Relaxed structures from a DFT study of interstitial Al in Al3Hf (I4/mmm)

They can include metastable forms and reference structures, such as a clean host or a free molecule. Learned potentials proposed many of the starting structures, and made any amorphous part.

A periodic cell (81 Al and 27 Hf atoms), relaxed in r2SCAN:
108
Lattice="-11.7659 0 0 0 11.7659 0 5.883 -5.883 -13.2842" pbc="T T T"
Al -5.883 -3.922 -11.07
Al -1.961 -3.922 -11.07
Al 1.961 -3.922 -11.07
Al -3.922 -1.961 -11.07
Al 0 -1.961 -11.07
Al 3.922 -1.961 -11.07
Al -5.883 0 -11.07
Al -1.961 0 -11.07
Al 1.961 0 -11.07
Al -3.922 1.961 -11.07
Al 0 1.961 -11.07
Al 3.922 1.961 -11.07
Al -5.883 3.922 -11.07
Al -1.961 3.922 -11.07
Al 1.961 3.922 -11.07
Al -3.922 5.883 -11.07
Al 0 5.883 -11.07
Al 3.922 5.883 -11.07
Hf -3.922 -3.922 -8.856
Hf 0 -3.922 -8.856
Hf 3.922 -3.922 -8.856
Al -5.883 -1.961 -8.856
Al -1.961 -1.961 -8.856
Al 1.961 -1.961 -8.856
Hf -3.922 0 -8.856
Hf 0 0 -8.856
Hf 3.922 0 -8.856
Al -5.883 1.961 -8.856
Al -1.961 1.961 -8.856
Al 1.961 1.961 -8.856
Hf -3.922 3.922 -8.856
Hf 0 3.922 -8.856
Hf 3.922 3.922 -8.856
Al -5.883 5.883 -8.856
Al -1.961 5.883 -8.856
Al 1.961 5.883 -8.856
Al -7.844 -1.961 -6.642
Al -3.922 -1.961 -6.642
Al 0 -1.961 -6.642
Al -5.883 0 -6.642
Al -1.961 0 -6.642
Al 1.961 0 -6.642
Al -7.844 1.961 -6.642
Al -3.922 1.961 -6.642
Al 0 1.961 -6.642
Al -5.883 3.922 -6.642
Al -1.961 3.922 -6.642
Al 1.961 3.922 -6.642
Al -7.844 5.883 -6.642
Al -3.922 5.883 -6.642
Al 0 5.883 -6.642
Al -5.883 7.844 -6.642
Al -1.961 7.844 -6.642
Al 1.961 7.844 -6.642
Hf -5.883 -1.961 -4.428
Hf -1.961 -1.961 -4.428
Hf 1.961 -1.961 -4.428
Al -7.844 0 -4.428
Al -3.922 0 -4.428
Al 0 0 -4.428
Hf -5.883 1.961 -4.428
Hf -1.961 1.961 -4.428
Hf 1.961 1.961 -4.428
Al -7.844 3.922 -4.428
Al -3.922 3.922 -4.428
Al 0 3.922 -4.428
Hf -5.883 5.883 -4.428
Hf -1.961 5.883 -4.428
Hf 1.961 5.883 -4.428
Al -7.844 7.844 -4.428
Al -3.922 7.844 -4.428
Al 0 7.844 -4.428
Al -9.805 0 -2.214
Al -5.883 0 -2.214
Al -1.961 0 -2.214
Al -7.844 1.961 -2.214
Al -3.922 1.961 -2.214
Al 0 1.961 -2.214
Al -9.805 3.922 -2.214
Al -5.883 3.922 -2.214
Al -1.961 3.922 -2.214
Al -7.844 5.883 -2.214
Al -3.922 5.883 -2.214
Al 0 5.883 -2.214
Al -9.805 7.844 -2.214
Al -5.883 7.844 -2.214
Al -1.961 7.844 -2.214
Al -7.844 9.805 -2.214
Al -3.922 9.805 -2.214
Al 0 9.805 -2.214
Hf -7.844 0 0
Hf -3.922 0 0
Hf 0 0 0
Al -9.805 1.961 0
Al -5.883 1.961 0
Al -1.961 1.961 0
Hf -7.844 3.922 0
Hf -3.922 3.922 0
Hf 0 3.922 0
Al -9.805 5.883 0
Al -5.883 5.883 0
Al -1.961 5.883 0
Hf -7.844 7.844 0
Hf -3.922 7.844 0
Hf 0 7.844 0
Al -9.805 9.805 0
Al -5.883 9.805 0
Al -1.961 9.805 0

A periodic cell (82 Al and 27 Hf atoms), relaxed in r2SCAN:
109
Lattice="-11.7659 0 0 0 11.7659 0 5.883 -5.883 -13.2842" pbc="T T T"
Hf -5.885 -5.861 -13.266
Hf -1.952 -5.872 -13.277
Hf 1.947 -5.872 -13.277
Al -3.912 -3.922 -13.271
Al -0.002 -3.922 -13.261
Al 3.907 -3.922 -13.272
Hf -5.885 -1.983 -13.266
Hf -1.952 -1.973 -13.277
Hf 1.947 -1.972 -13.277
Al -0.002 -0.013 -13.272
Hf -1.941 1.961 -13.266
Hf 1.937 1.961 -13.266
Al -0.002 3.934 -13.271
Al -3.91 -0.014 -13.238
Al 3.906 -0.014 -13.238
Al -3.91 3.936 -13.238
Al 3.906 3.936 -13.238
Al -5.885 -3.922 -11.071
Al -1.959 -3.922 -11.061
Al 1.955 -3.922 -11.061
Al -3.923 -1.96 -11.072
Al -0.002 -1.965 -11.061
Al 3.918 -1.96 -11.072
Al -5.885 0.004 -11.082
Al -1.965 -0.002 -11.071
Al 1.96 -0.002 -11.072
Al -3.928 1.961 -11.082
Al -0.002 1.961 -11.071
Al 3.924 1.961 -11.082
Al -5.885 3.918 -11.082
Al -1.965 3.923 -11.071
Al 1.96 3.923 -11.072
Al -3.923 5.881 -11.071
Al -0.002 5.887 -11.061
Al 3.918 5.881 -11.072
Hf -7.824 -3.922 -8.877
Hf -3.946 -3.922 -8.877
Al -5.885 -1.949 -8.872
Al -1.977 -1.947 -8.905
Al 1.973 -1.947 -8.905
Hf -7.835 0.011 -8.866
Hf -3.936 0.011 -8.866
Hf -0.002 0.022 -8.877
Al -5.885 1.961 -8.882
Al -1.976 1.961 -8.871
Al 1.971 1.961 -8.872
Hf -7.835 3.91 -8.866
Hf -3.936 3.911 -8.866
Hf -0.002 3.9 -8.877
Al -5.885 5.87 -8.871
Al -1.977 5.869 -8.905
Al 1.973 5.869 -8.905
Hf -0.002 7.844 -8.794
Al -0.002 -1.725 -6.752
Al -0.002 5.647 -6.752
Al -2.199 7.844 -6.752
Al 2.195 7.844 -6.752
Al -7.817 -1.92 -6.65
Al -3.954 -1.92 -6.649
Al -5.885 0.014 -6.64
Al -2.005 0.029 -6.649
Al 2 0.029 -6.65
Al -7.832 1.961 -6.64
Al -3.939 1.961 -6.64
Al -0.002 1.961 -6.642
Al -5.885 3.908 -6.64
Al -2.005 3.893 -6.649
Al 2 3.892 -6.65
Al -7.817 5.841 -6.65
Al -3.954 5.841 -6.649
Al -5.885 7.844 -6.642
Al -0.002 7.844 -5.63
Hf -5.885 -1.953 -4.429
Al -7.865 -0.019 -4.429
Al -3.906 -0.019 -4.429
Al -0.002 0.02 -4.429
Hf -9.8 1.961 -4.429
Hf -5.885 1.961 -4.429
Hf -1.971 1.961 -4.429
Al -7.865 3.94 -4.429
Al -3.906 3.94 -4.429
Al -0.002 3.902 -4.429
Hf -5.885 5.875 -4.429
Hf -1.891 5.955 -4.429
Hf 1.886 5.955 -4.429
Al -7.826 7.844 -4.429
Al -3.945 7.844 -4.429
Hf -1.891 9.732 -4.429
Hf 1.886 9.733 -4.429
Al -0.002 7.844 -3.229
Al -9.766 0.029 -2.209
Al -5.885 0.014 -2.219
Al -2.005 0.029 -2.209
Al -7.832 1.961 -2.219
Al -3.939 1.961 -2.219
Al -0.002 1.961 -2.217
Al -9.766 3.893 -2.209
Al -5.885 3.908 -2.219
Al -2.005 3.893 -2.209
Al -7.817 5.841 -2.209
Al -3.954 5.841 -2.209
Al -5.885 7.844 -2.217
Al -7.817 9.846 -2.209
Al -3.954 9.846 -2.209
Al -0.002 5.647 -2.106
Al -9.572 7.844 -2.106
Al -2.199 7.844 -2.106
Al -0.002 10.041 -2.106
Hf -0.002 7.844 -0.065
